Relaxed structures: P-4m2 InGaSb2(001) [zincblende (100)] on P-3m1 CaCd2Sb2(10-11)

6 cells of InGaSb2(001) on 3 of CaCd2Sb2(10-11), with [100] along [2-1-1-3]; the film is strained by +3.7% and −2.2% in the plane and −0.6% along its normal. The learned potential PET-MAD placed the film on the substrate, for up to three pairs of terminations. DFT then relaxed up to 6 Å on each side of the interface, with the rest of the substrate held and the rest of the film rigid, and the same atoms of each slab alone.

The interface (21 Ca, 42 Cd, 24 Ga, 24 In and 90 Sb atoms), relaxed in r2SCAN+rVV10:
201
Lattice="2.3329 8.5888 0 -13.9973 0 0 0 0 61.44" pbc="T T F"
Cd -9.334 2.027 6.818
Cd -4.668 2.027 6.818
Cd -0.002 2.027 6.818
Sb -11.668 3.577 6.931
Sb -7.002 3.577 6.931
Sb -2.336 3.577 6.931
Ca -9.336 5.715 7.505
Ca -4.671 5.715 7.505
Ca -0.005 5.715 7.505
Sb -11.67 7.912 7.544
Sb -7.005 7.912 7.544
Sb -2.339 7.912 7.544
Cd -11.67 0.673 8.545
Cd -7.004 0.673 8.545
Cd -2.338 0.673 8.545
Cd -11.662 3.91 9.783
Cd -6.996 3.91 9.783
Cd -2.33 3.91 9.783
Sb -9.331 5.421 10.627
Sb -4.666 5.421 10.627
Sb 0 5.421 10.627
Ca -11.665 7.671 10.898
Ca -6.999 7.671 10.898
Ca -2.333 7.671 10.898
Sb -11.664 1.3 11.289
Sb -6.999 1.3 11.289
Sb -2.333 1.3 11.289
Cd -9.332 2.829 12.001
Cd -4.666 2.829 12.001
Cd 0 2.829 12.001
Cd -9.332 5.829 13.454
Cd -4.666 5.829 13.454
Cd 0 5.829 13.454
Sb -11.664 7.358 14.165
Sb -6.999 7.358 14.165
Sb -2.333 7.358 14.165
Ca -11.664 0.985 14.51
Ca -6.999 0.985 14.51
Ca -2.333 0.985 14.51
Sb -9.332 3.201 14.855
Sb -4.666 3.201 14.855
Sb 0 3.201 14.855
Cd -11.664 4.73 15.566
Cd -6.999 4.73 15.566
Cd -2.333 4.73 15.566
Cd -11.664 7.73 17.019
Cd -6.999 7.73 17.019
Cd -2.333 7.73 17.019
Sb -11.664 0.67 17.731
Sb -6.999 0.67 17.731
Sb -2.333 0.67 17.731
Ca -9.332 2.886 18.076
Ca -4.666 2.886 18.076
Ca 0 2.886 18.076
Sb -11.664 5.102 18.421
Sb -6.999 5.102 18.421
Sb -2.333 5.102 18.421
Cd -9.332 6.631 19.132
Cd -4.666 6.631 19.132
Cd 0 6.631 19.132
Cd -11.664 1.042 20.585
Cd -6.999 1.042 20.585
Cd -2.333 1.042 20.585
Sb -9.332 2.571 21.296
Sb -4.666 2.571 21.296
Sb 0 2.571 21.296
Ca -11.664 4.787 21.641
Ca -6.999 4.787 21.641
Ca -2.333 4.787 21.641
Sb -9.332 7.003 21.986
Sb -4.666 7.003 21.986
Sb 0 7.003 21.986
Cd -11.664 8.532 22.697
Cd -6.999 8.532 22.697
Cd -2.333 8.532 22.697
Cd -9.332 2.943 24.151
Cd -4.666 2.943 24.151
Cd 0 2.943 24.151
Sb -6.982 4.513 24.728
Sb -11.69 4.479 24.889
Sb -2.349 4.408 24.993
Ca -9.294 6.705 25.122
Ca -4.674 6.667 25.194
Ca -0.027 6.694 25.256
Sb -9.231 0.319 25.537
Sb -4.703 0.286 25.522
Sb 0.057 0.292 25.539
Cd -11.57 1.804 26.135
Cd -6.958 1.958 26.247
Cd -2.315 1.698 26.259
Cd -7.002 4.995 27.515
Cd -11.646 5.32 27.654
Cd -2.453 5.022 27.775
Sb -9.215 6.639 28.237
Ca -4.895 0.066 28.713
Sb -4.808 6.357 28.749
Sb -0.134 6.414 28.675
Ca -13.699 0.095 28.861
Ca -9.295 0.257 28.856
Sb -11.538 2.579 28.892
Sb -2.216 1.877 29.079
Sb -7.021 2.459 29.051
Cd -4.462 3.38 29.638
Cd -0.175 3.768 29.802
Cd -9.183 4.268 29.756
Ga -0.091 8.075 30.929
Ga -5.485 5.436 31.296
Ga -11.086 2.093 31.493
Sb -4.814 0.075 31.933
Sb -11.728 7.353 31.916
Sb -8.756 1.131 32.082
Sb -3.231 4.336 32.137
Sb -7.98 5.615 32.097
Sb 0.678 3.064 32.387
In -4.123 2.181 33.73
In -8.335 3.423 33.822
In -12.536 5.336 33.813
In -2.908 6.633 33.829
In 0.066 0.736 33.896
In -7.352 7.804 33.893
Sb -2.066 1.452 35.53
Sb -6.206 2.832 35.523
Sb -10.486 4.308 35.48
Sb -0.783 5.776 35.49
Sb -5.116 7.157 35.507
Sb -11.768 0.022 35.554
Ga -6.836 0.723 37.004
Ga -11.113 2.155 37.004
Ga -1.393 3.586 37.004
Ga -5.67 5.018 37.004
Ga -9.947 6.449 37.004
Ga -0.226 7.881 37.004
Sb -4.699 0.007 38.471
Sb -8.976 1.439 38.471
Sb 0.745 2.87 38.471
Sb -3.532 4.301 38.471
Sb -7.809 5.733 38.471
Sb 1.911 7.165 38.471
In 0.161 0.723 40.182
In -4.116 2.154 40.182
In -8.393 3.586 40.182
In 1.327 5.017 40.182
In -2.949 6.449 40.182
In -7.226 7.88 40.182
Sb -11.698 0.009 41.864
Sb -1.978 1.44 41.864
Sb -6.254 2.871 41.864
Sb -10.531 4.303 41.864
Sb -0.811 5.734 41.864
Sb -5.088 7.166 41.864
Ga -6.836 0.723 43.352
Ga -11.113 2.155 43.352
Ga -1.393 3.586 43.352
Ga -5.67 5.018 43.352
Ga -9.947 6.449 43.352
Ga -0.226 7.881 43.352
Sb -4.699 0.007 44.818
Sb -8.976 1.439 44.818
Sb 0.745 2.87 44.818
Sb -3.532 4.301 44.818
Sb -7.809 5.733 44.818
Sb 1.911 7.165 44.818
In 0.161 0.723 46.529
In -4.116 2.154 46.529
In -8.393 3.586 46.529
In 1.327 5.017 46.529
In -2.949 6.449 46.529
In -7.226 7.88 46.529
Sb -11.698 0.009 48.211
Sb -1.978 1.44 48.211
Sb -6.254 2.871 48.211
Sb -10.531 4.303 48.211
Sb -0.811 5.734 48.211
Sb -5.088 7.166 48.211
Ga -6.836 0.723 49.699
Ga -11.113 2.155 49.699
Ga -1.393 3.586 49.699
Ga -5.67 5.018 49.699
Ga -9.947 6.449 49.699
Ga -0.226 7.881 49.699
Sb -4.699 0.004 51.145
Sb -8.967 1.451 51.146
Sb 0.744 2.867 51.145
Sb -3.524 4.314 51.146
Sb -7.81 5.73 51.145
Sb 1.92 7.176 51.146
In 0.167 0.729 52.892
In -4.11 2.159 52.867
In -8.387 3.592 52.892
In 1.333 5.021 52.867
In -2.943 6.455 52.892
In -7.22 7.884 52.867
Sb -11.595 0.278 54.635
Sb -2.067 1.185 54.635
Sb -6.151 3.141 54.635
Sb -10.621 4.048 54.635
Sb -0.708 6.003 54.635
Sb -5.177 6.911 54.635
Ga -6.827 0.729 54.66
Ga -1.384 3.592 54.66
Ga -9.938 6.455 54.66

The strained slab of P-4m2 InGaSb2(001) [zincblende (100)] alone (24 Ga, 24 In and 48 Sb atoms), relaxed in r2SCAN+rVV10:
96
Lattice="2.3329 8.5888 0 -13.9973 0 0 0 0 35.84" pbc="T T F"
Sb -4.924 0.074 6.588
Sb -8.697 1.381 6.588
Ga -11.088 2.16 6.606
Sb 0.519 2.937 6.588
Sb -3.254 4.244 6.588
Ga -5.644 5.023 6.606
Sb -8.035 5.8 6.588
Sb -11.808 7.106 6.588
Ga -0.201 7.885 6.606
In 0.184 0.728 8.411
In -4.093 2.16 8.387
In -8.37 3.591 8.411
In 1.35 5.023 8.386
In -2.926 6.454 8.411
In -7.204 7.886 8.386
Sb -11.669 0.01 10.096
Sb -1.961 1.446 10.096
Sb -6.226 2.873 10.096
Sb -10.515 4.309 10.096
Sb -0.782 5.736 10.096
Sb -5.071 7.172 10.096
Ga -6.816 0.728 11.58
Ga -11.093 2.16 11.58
Ga -1.373 3.591 11.58
Ga -5.65 5.023 11.58
Ga -9.927 6.454 11.58
Ga -0.206 7.886 11.58
Sb -4.679 0.012 13.046
Sb -8.956 1.444 13.046
Sb 0.765 2.875 13.046
Sb -3.512 4.306 13.046
Sb -7.789 5.738 13.046
Sb 1.931 7.17 13.046
In 0.181 0.728 14.757
In -4.096 2.159 14.757
In -8.373 3.59 14.757
In 1.347 5.022 14.757
In -2.929 6.454 14.757
In -7.206 7.885 14.757
Sb -11.678 0.013 16.439
Sb -1.958 1.445 16.439
Sb -6.234 2.877 16.439
Sb -10.511 4.308 16.439
Sb -0.791 5.739 16.439
Sb -5.068 7.171 16.439
Ga -6.816 0.728 17.927
Ga -11.093 2.16 17.927
Ga -1.373 3.591 17.927
Ga -5.65 5.023 17.927
Ga -9.927 6.454 17.927
Ga -0.206 7.886 17.927
Sb -4.679 0.012 19.393
Sb -8.956 1.444 19.393
Sb 0.765 2.875 19.393
Sb -3.512 4.306 19.393
Sb -7.789 5.738 19.393
Sb 1.931 7.17 19.393
In 0.181 0.728 21.105
In -4.096 2.159 21.105
In -8.373 3.59 21.105
In 1.347 5.022 21.105
In -2.929 6.454 21.105
In -7.206 7.885 21.105
Sb -11.678 0.013 22.786
Sb -1.958 1.445 22.786
Sb -6.234 2.877 22.786
Sb -10.511 4.308 22.786
Sb -0.791 5.739 22.786
Sb -5.068 7.171 22.786
Ga -6.816 0.728 24.274
Ga -11.093 2.16 24.274
Ga -1.373 3.591 24.274
Ga -5.65 5.023 24.274
Ga -9.927 6.454 24.274
Ga -0.206 7.886 24.274
Sb -4.679 0.009 25.72
Sb -8.947 1.456 25.721
Sb 0.764 2.872 25.72
Sb -3.503 4.319 25.721
Sb -7.79 5.735 25.72
Sb 1.94 7.181 25.721
In -4.09 2.163 27.442
In 1.354 5.026 27.442
In -7.2 7.889 27.442
In 0.187 0.734 27.468
In -8.367 3.597 27.468
In -2.923 6.46 27.468
Sb -11.575 0.283 29.21
Ga -6.807 0.734 29.235
Sb -2.047 1.19 29.21
Sb -6.131 3.146 29.21
Ga -1.364 3.597 29.235
Sb -10.601 4.053 29.21
Sb -0.688 6.008 29.21
Ga -9.918 6.46 29.235
Sb -5.157 6.916 29.21

The interface (21 Ca, 42 Cd, 24 Ga, 24 In and 90 Sb atoms), relaxed in r2SCAN+rVV10:
201
Lattice="2.3329 8.5888 0 -13.9973 0 0 0 0 61.44" pbc="T T F"
Cd -9.334 2.027 6.88
Cd -4.668 2.027 6.88
Cd -0.002 2.027 6.88
Sb -11.668 3.577 6.993
Sb -7.002 3.577 6.993
Sb -2.336 3.577 6.993
Ca -9.336 5.715 7.566
Ca -4.671 5.715 7.566
Ca -0.005 5.715 7.566
Sb -11.67 7.912 7.605
Sb -7.005 7.912 7.605
Sb -2.339 7.912 7.605
Cd -11.67 0.673 8.607
Cd -7.004 0.673 8.607
Cd -2.338 0.673 8.607
Cd -11.662 3.91 9.845
Cd -6.996 3.91 9.845
Cd -2.33 3.91 9.845
Sb -9.331 5.421 10.688
Sb -4.666 5.421 10.688
Sb 0 5.421 10.688
Ca -11.665 7.671 10.96
Ca -6.999 7.671 10.96
Ca -2.333 7.671 10.96
Sb -11.664 1.3 11.351
Sb -6.999 1.3 11.351
Sb -2.333 1.3 11.351
Cd -9.332 2.829 12.062
Cd -4.666 2.829 12.062
Cd 0 2.829 12.062
Cd -9.332 5.829 13.515
Cd -4.666 5.829 13.515
Cd 0 5.829 13.515
Sb -11.664 7.358 14.226
Sb -6.999 7.358 14.226
Sb -2.333 7.358 14.226
Ca -11.664 0.985 14.571
Ca -6.999 0.985 14.571
Ca -2.333 0.985 14.571
Sb -9.332 3.201 14.916
Sb -4.666 3.201 14.916
Sb 0 3.201 14.916
Cd -11.664 4.73 15.628
Cd -6.999 4.73 15.628
Cd -2.333 4.73 15.628
Cd -11.664 7.73 17.081
Cd -6.999 7.73 17.081
Cd -2.333 7.73 17.081
Sb -11.664 0.67 17.792
Sb -6.999 0.67 17.792
Sb -2.333 0.67 17.792
Ca -9.332 2.886 18.137
Ca -4.666 2.886 18.137
Ca 0 2.886 18.137
Sb -11.664 5.102 18.482
Sb -6.999 5.102 18.482
Sb -2.333 5.102 18.482
Cd -9.332 6.631 19.193
Cd -4.666 6.631 19.193
Cd 0 6.631 19.193
Cd -11.664 1.042 20.646
Cd -6.999 1.042 20.646
Cd -2.333 1.042 20.646
Sb -9.332 2.571 21.358
Sb -4.666 2.571 21.358
Sb 0 2.571 21.358
Ca -11.664 4.787 21.703
Ca -6.999 4.787 21.703
Ca -2.333 4.787 21.703
Sb -9.332 7.003 22.048
Sb -4.666 7.003 22.048
Sb 0 7.003 22.048
Cd -11.664 8.532 22.759
Cd -6.999 8.532 22.759
Cd -2.333 8.532 22.759
Cd -9.332 2.943 24.212
Cd -4.666 2.943 24.212
Cd 0 2.943 24.212
Sb -11.655 4.502 24.804
Sb -2.353 4.496 24.924
Sb -7.015 4.415 25.018
Ca 0.047 6.711 25.205
Ca -9.349 6.667 25.261
Ca -4.704 6.694 25.307
Sb -13.904 0.331 25.613
Sb -9.389 0.297 25.592
Sb -4.621 0.284 25.599
Cd -2.264 1.816 26.162
Cd -6.995 1.703 26.285
Cd -11.638 1.967 26.363
Cd -11.678 4.976 27.594
Cd -2.278 5.282 27.695
Cd -7.093 4.954 27.813
Sb 0.13 6.636 28.352
Sb -9.438 6.375 28.701
Sb -4.787 6.386 28.66
Ca -9.559 0.082 28.789
Ca -4.4 0.063 28.902
Ca 0.062 0.26 28.933
Sb -2.193 2.55 28.918
Sb -6.881 1.913 29.101
Sb -11.668 2.479 29.197
Cd -9.082 3.445 29.723
Cd -4.759 3.738 29.803
Cd 0.122 4.264 29.872
In -4.826 8.036 31.116
In -10.277 5.516 31.427
In -1.855 2.01 31.724
Sb -9.709 0.043 32.145
Sb -2.367 7.267 32.186
Sb -13.352 1.032 32.291
Sb -7.919 4.21 32.339
Sb 1.09 5.596 32.355
Sb -4.26 3.072 32.524
Ga -8.888 2.112 33.737
Ga -13.063 3.373 33.834
Ga -3.314 5.217 33.82
Ga -7.675 6.522 33.796
Ga -4.696 0.719 33.897
Ga 1.907 7.793 33.91
Sb -2.53 0.001 35.344
Sb -6.825 1.4 35.323
Sb -10.947 2.792 35.323
Sb -1.241 4.244 35.276
Sb -5.539 5.742 35.285
Sb -9.866 7.095 35.302
In -11.591 0.679 37.02
In -1.871 2.111 37.02
In -6.148 3.542 37.02
In -10.425 4.974 37.02
In -0.705 6.405 37.02
In -4.982 7.837 37.02
Sb 0.267 1.397 38.702
Sb -4.01 2.828 38.702
Sb -8.287 4.26 38.702
Sb 1.434 5.691 38.702
Sb -2.843 7.123 38.702
Sb -7.12 8.554 38.702
Ga -4.591 0.68 40.189
Ga -8.868 2.112 40.189
Ga 0.852 3.543 40.189
Ga -3.425 4.975 40.189
Ga -7.702 6.406 40.189
Ga 2.019 7.838 40.189
Sb -6.731 1.395 41.656
Sb -11.008 2.827 41.656
Sb -1.287 4.258 41.656
Sb -5.564 5.69 41.656
Sb -9.841 7.121 41.656
Sb -0.121 8.553 41.656
In -11.591 0.679 43.367
In -1.871 2.111 43.367
In -6.148 3.542 43.367
In -10.425 4.974 43.367
In -0.705 6.405 43.367
In -4.982 7.837 43.367
Sb 0.267 1.397 45.049
Sb -4.01 2.828 45.049
Sb -8.287 4.26 45.049
Sb 1.434 5.691 45.049
Sb -2.843 7.123 45.049
Sb -7.12 8.554 45.049
Ga -4.591 0.68 46.537
Ga -8.868 2.112 46.537
Ga 0.852 3.543 46.537
Ga -3.425 4.975 46.537
Ga -7.702 6.406 46.537
Ga 2.019 7.838 46.537
Sb -6.731 1.395 48.003
Sb -11.008 2.827 48.003
Sb -1.287 4.258 48.003
Sb -5.564 5.69 48.003
Sb -9.841 7.121 48.003
Sb -0.121 8.553 48.003
In -11.591 0.679 49.714
In -1.871 2.111 49.714
In -6.148 3.542 49.714
In -10.425 4.974 49.714
In -0.705 6.405 49.714
In -4.982 7.837 49.714
Sb 0.292 1.4 51.385
Sb -4.03 2.834 51.386
Sb -8.261 4.263 51.385
Sb 1.413 5.697 51.386
Sb -2.818 7.126 51.385
Sb -7.141 8.56 51.386
Ga -4.592 0.686 52.922
Ga -8.869 2.117 52.905
Ga 0.851 3.549 52.922
Ga -3.425 4.98 52.905
Ga -7.703 6.412 52.922
Ga 2.018 7.843 52.905
Sb -2.309 0.401 54.44
Sb -6.868 0.981 54.439
Sb -10.863 3.264 54.44
Sb -1.425 3.844 54.439
Sb -5.42 6.127 54.44
Sb -9.979 6.707 54.439
In -11.585 0.69 54.599
In -6.142 3.553 54.599
In -0.698 6.416 54.599

The strained slab of P-4m2 InGaSb2(001) [zincblende (100)] alone (24 Ga, 24 In and 48 Sb atoms), relaxed in r2SCAN+rVV10:
96
Lattice="2.3329 8.5888 0 -13.9973 0 0 0 0 35.84" pbc="T T F"
In -1.863 2.115 6.535
In -10.418 4.977 6.534
In -4.974 7.841 6.534
Sb -9.857 0.081 6.784
Sb -13.308 1.295 6.785
Sb -4.413 2.944 6.785
Sb -7.865 4.158 6.783
Sb 1.03 5.807 6.783
Sb -2.421 7.021 6.783
Ga -4.586 0.688 8.373
Ga -8.86 2.12 8.352
Ga 0.858 3.552 8.373
Ga -3.417 4.983 8.353
Ga -7.696 6.414 8.373
Ga 2.027 7.845 8.353
Sb -6.734 1.393 9.865
Sb -10.991 2.846 9.864
Sb -1.29 4.256 9.865
Sb -5.548 5.709 9.864
Sb -9.844 7.119 9.865
Sb -0.104 8.572 9.864
In -11.589 0.689 11.568
In -1.869 2.121 11.568
In -6.146 3.552 11.568
In -10.423 4.984 11.568
In -0.702 6.415 11.568
In -4.979 7.847 11.568
Sb 0.27 1.407 13.249
Sb -4.007 2.838 13.249
Sb -8.284 4.27 13.249
Sb 1.436 5.701 13.249
Sb -2.841 7.133 13.249
Sb -7.118 8.564 13.249
Ga -4.589 0.69 14.737
Ga -8.866 2.122 14.737
Ga 0.855 3.553 14.737
Ga -3.422 4.985 14.737
Ga -7.699 6.416 14.737
Ga 2.021 7.848 14.737
Sb -6.729 1.405 16.204
Sb -11.005 2.837 16.204
Sb -1.285 4.268 16.204
Sb -5.562 5.7 16.204
Sb -9.839 7.131 16.204
Sb -0.119 8.563 16.204
In -11.589 0.689 17.915
In -1.869 2.121 17.915
In -6.146 3.552 17.915
In -10.423 4.984 17.915
In -0.702 6.415 17.915
In -4.979 7.847 17.915
Sb 0.27 1.407 19.596
Sb -4.007 2.838 19.596
Sb -8.284 4.27 19.596
Sb 1.436 5.701 19.596
Sb -2.841 7.133 19.596
Sb -7.118 8.564 19.596
Ga -4.589 0.69 21.084
Ga -8.866 2.122 21.084
Ga 0.855 3.553 21.084
Ga -3.422 4.985 21.084
Ga -7.699 6.416 21.084
Ga 2.021 7.848 21.084
Sb -6.729 1.405 22.551
Sb -11.005 2.837 22.551
Sb -1.285 4.268 22.551
Sb -5.562 5.7 22.551
Sb -9.839 7.131 22.551
Sb -0.119 8.563 22.551
In -11.589 0.689 24.262
In -1.869 2.121 24.262
In -6.146 3.552 24.262
In -10.423 4.984 24.262
In -0.702 6.415 24.262
In -4.979 7.847 24.262
Sb 0.295 1.411 25.933
Sb -4.028 2.844 25.933
Sb -8.259 4.274 25.933
Sb 1.416 5.707 25.933
Sb -2.816 7.136 25.933
Sb -7.138 8.57 25.933
Ga -4.59 0.696 27.47
Ga -8.866 2.127 27.453
Ga 0.854 3.559 27.47
Ga -3.423 4.99 27.453
Ga -7.7 6.422 27.47
Ga 2.02 7.853 27.453
Sb -2.307 0.411 28.988
Sb -6.866 0.991 28.986
Sb -10.861 3.274 28.988
Sb -1.423 3.854 28.986
Sb -5.418 6.137 28.988
Sb -9.977 6.717 28.986
In -11.583 0.701 29.147
In -6.139 3.563 29.147
In -0.696 6.426 29.147
